Relaxed structures: Fm-3m Ni(111) on F-43m GaN(111)A

7 cells of Ni(111) on 4 of GaN(111)A, with [3-1-2] along [10-1]; the film is strained by −2.0% and −2.0% in the plane and +2.2% along its normal. The learned potential PET-MAD placed the film on the substrate, for up to three pairs of terminations. DFT then relaxed up to 6 Å on each side of the interface, with the rest of the substrate held and the rest of the film rigid, and the same atoms of each slab alone.

The interface (36 Ga, 36 N and 42 Ni atoms), relaxed in r2SCAN+rVV10:
114
Lattice="6.359 0 0 -3.1795 5.5071 0 0 0 48" pbc="T T F"
N 1.621 2.769 6.939
N 4.746 2.767 6.941
N 3.185 5.475 6.941
Ga 3.185 3.671 7.484
Ga 1.376 1.044 7.553
Ga 4.993 1.042 7.555
Ga 0.004 3.416 7.554
N 1.61 0.908 9.486
N 4.754 0.907 9.486
N 0.002 3.691 9.485
N 3.182 3.671 9.505
Ga 3.182 1.857 10.124
Ga -1.606 4.579 10.124
Ga 1.61 4.579 10.124
Ga 0.002 1.836 10.154
N 0 1.836 12.076
N 3.179 1.836 12.076
N -1.59 4.589 12.076
N 1.59 4.589 12.076
Ga 0 0 12.725
Ga 3.179 0 12.725
Ga -1.59 2.754 12.725
Ga 1.59 2.754 12.725
N 0 0 14.672
N 3.179 0 14.672
N -1.59 2.754 14.672
N 1.59 2.754 14.672
Ga 1.59 0.918 15.321
Ga 4.769 0.918 15.321
Ga 0 3.671 15.321
Ga 3.179 3.671 15.321
N 1.59 0.918 17.268
N 4.769 0.918 17.268
N 0 3.671 17.268
N 3.179 3.671 17.268
Ga 0 1.836 17.917
Ga 3.179 1.836 17.917
Ga -1.59 4.589 17.917
Ga 1.59 4.589 17.917
N 0 1.836 19.864
N 3.179 1.836 19.864
N -1.59 4.589 19.864
N 1.59 4.589 19.864
Ga 0 0 20.513
Ga 3.179 0 20.513
Ga -1.59 2.754 20.513
Ga 1.59 2.754 20.513
N 0 0 22.46
N 3.179 0 22.46
N -1.59 2.754 22.46
N 1.59 2.754 22.46
Ga 1.59 0.918 23.109
Ga 4.769 0.918 23.109
Ga 0 3.671 23.109
Ga 3.179 3.671 23.109
N 4.766 0.919 25.024
N 1.589 0.914 25.064
N -0.008 3.673 25.064
N 3.181 3.676 25.064
Ga -0.022 1.823 25.683
Ga 3.197 1.827 25.684
Ga -1.593 4.59 25.746
Ga 1.584 4.613 25.683
N -0.039 1.809 27.621
N 3.212 1.822 27.623
N 1.579 4.63 27.621
N -1.595 4.589 27.719
Ga 1.583 2.754 28.023
Ga 3.176 0.016 28.412
Ga -1.582 2.744 28.415
Ga 3.159 5.501 28.412
N 1.577 2.751 29.895
Ni -0.264 0.621 30.8
Ni 4.335 2.221 30.801
Ni -1.605 4.584 30.789
Ni 0.651 5.403 30.799
Ni 2.048 1.381 30.875
Ni 0.153 3.019 30.874
Ni 2.523 3.845 30.875
Ni 2.488 0.109 32.878
Ni 4.755 0.915 32.855
Ni 0.661 1.7 32.901
Ni 2.943 2.483 32.9
Ni -1.168 3.281 32.878
Ni 1.124 4.069 32.901
Ni 3.408 4.862 32.879
Ni 1.127 0.395 34.913
Ni 3.393 1.174 34.897
Ni -0.698 1.967 34.898
Ni 1.576 2.752 34.914
Ni 3.843 3.541 34.912
Ni -0.24 4.32 34.912
Ni 2.035 5.114 34.898
Ni -0.239 0.656 36.931
Ni 2.032 1.443 36.931
Ni 4.304 2.229 36.931
Ni 0.215 3.016 36.931
Ni 2.487 3.803 36.931
Ni -1.601 4.589 36.931
Ni 0.67 5.376 36.931
Ni 2.487 0.131 38.978
Ni 4.758 0.918 38.978
Ni 0.67 1.705 38.978
Ni 2.941 2.492 38.978
Ni -1.147 3.278 38.978
Ni 1.124 4.065 38.978
Ni 3.395 4.852 38.978
Ni 1.124 0.394 41.025
Ni 3.395 1.18 41.025
Ni -0.693 1.967 41.025
Ni 1.578 2.754 41.025
Ni 3.849 3.541 41.025
Ni -0.239 4.327 41.025
Ni 2.032 5.114 41.025

The slab of F-43m GaN(111)A alone (36 Ga and 36 N atoms), relaxed in r2SCAN+rVV10:
72
Lattice="6.359 0 0 -3.1795 5.5071 0 0 0 35.84" pbc="T T F"
N 1.621 2.769 6.613
N 4.746 2.767 6.615
N 3.185 5.475 6.615
Ga 1.376 1.044 7.227
Ga 4.993 1.042 7.229
Ga 0.004 3.416 7.228
Ga 3.185 3.671 7.158
N 1.61 0.908 9.16
N 4.754 0.907 9.16
N 0.002 3.691 9.159
N 3.182 3.671 9.179
Ga 0.002 1.836 9.828
Ga 3.182 1.857 9.798
Ga -1.606 4.579 9.797
Ga 1.61 4.579 9.798
N 0 1.836 11.75
N 3.179 1.836 11.75
N -1.59 4.589 11.75
N 1.59 4.589 11.75
Ga 0 0 12.399
Ga 3.179 0 12.399
Ga -1.59 2.754 12.399
Ga 1.59 2.754 12.399
N 0 0 14.346
N 3.179 0 14.346
N -1.59 2.754 14.346
N 1.59 2.754 14.346
Ga 1.59 0.918 14.995
Ga 4.769 0.918 14.995
Ga 0 3.671 14.995
Ga 3.179 3.671 14.995
N 1.59 0.918 16.942
N 4.769 0.918 16.942
N 0 3.671 16.942
N 3.179 3.671 16.942
Ga 0 1.836 17.591
Ga 3.179 1.836 17.591
Ga -1.59 4.589 17.591
Ga 1.59 4.589 17.591
N 0 1.836 19.538
N 3.179 1.836 19.538
N -1.59 4.589 19.538
N 1.59 4.589 19.538
Ga 0 0 20.187
Ga 3.179 0 20.187
Ga -1.59 2.754 20.187
Ga 1.59 2.754 20.187
N 0 0 22.134
N 3.179 0 22.134
N -1.59 2.754 22.134
N 1.59 2.754 22.134
Ga 1.59 0.918 22.783
Ga 4.769 0.918 22.783
Ga 0 3.671 22.783
Ga 3.179 3.671 22.783
N 1.588 0.917 24.707
N 4.768 0.884 24.739
N 0.028 3.688 24.739
N 3.149 3.688 24.739
Ga 0.005 1.832 25.318
Ga 3.172 1.832 25.318
Ga -1.591 4.596 25.318
Ga 1.588 4.589 25.553
N -0.023 1.847 27.236
N 3.198 1.847 27.236
N -1.592 4.564 27.236
Ga 4.767 2.753 27.533
N 1.586 4.589 27.704
Ga 0.169 0.099 28.138
Ga 3.003 0.099 28.138
Ga 1.587 2.554 28.138
N 1.586 0.918 29.244

The strained slab of Fm-3m Ni(111) alone (42 Ni atoms), relaxed in r2SCAN+rVV10:
42
Lattice="6.359 0 0 -3.1795 5.5071 0 0 0 24" pbc="T T F"
Ni -0.243 0.655 6.95
Ni 2.028 1.442 6.95
Ni 4.299 2.229 6.95
Ni 0.211 3.016 6.95
Ni 2.482 3.802 6.95
Ni -1.606 4.589 6.95
Ni 0.665 5.376 6.95
Ni 2.485 0.133 8.96
Ni 4.756 0.92 8.96
Ni 0.668 1.706 8.96
Ni 2.939 2.493 8.96
Ni -1.148 3.28 8.96
Ni 1.123 4.067 8.96
Ni 3.394 4.853 8.96
Ni 1.122 0.394 10.988
Ni 3.393 1.18 10.988
Ni -0.695 1.967 10.988
Ni 1.576 2.754 10.988
Ni 3.847 3.541 10.988
Ni -0.241 4.327 10.988
Ni 2.03 5.114 10.988
Ni -0.242 0.653 13.024
Ni 2.029 1.44 13.024
Ni 4.3 2.227 13.024
Ni 0.212 3.014 13.024
Ni 2.483 3.8 13.024
Ni -1.605 4.587 13.024
Ni 0.667 5.374 13.024
Ni 2.483 0.129 15.071
Ni 4.755 0.916 15.071
Ni 0.667 1.702 15.071
Ni 2.938 2.489 15.071
Ni -1.15 3.276 15.071
Ni 1.121 4.062 15.071
Ni 3.392 4.849 15.071
Ni 1.121 0.391 17.118
Ni 3.392 1.178 17.118
Ni -0.696 1.965 17.118
Ni 1.575 2.751 17.118
Ni 3.846 3.538 17.118
Ni -0.242 4.325 17.118
Ni 2.029 5.112 17.118
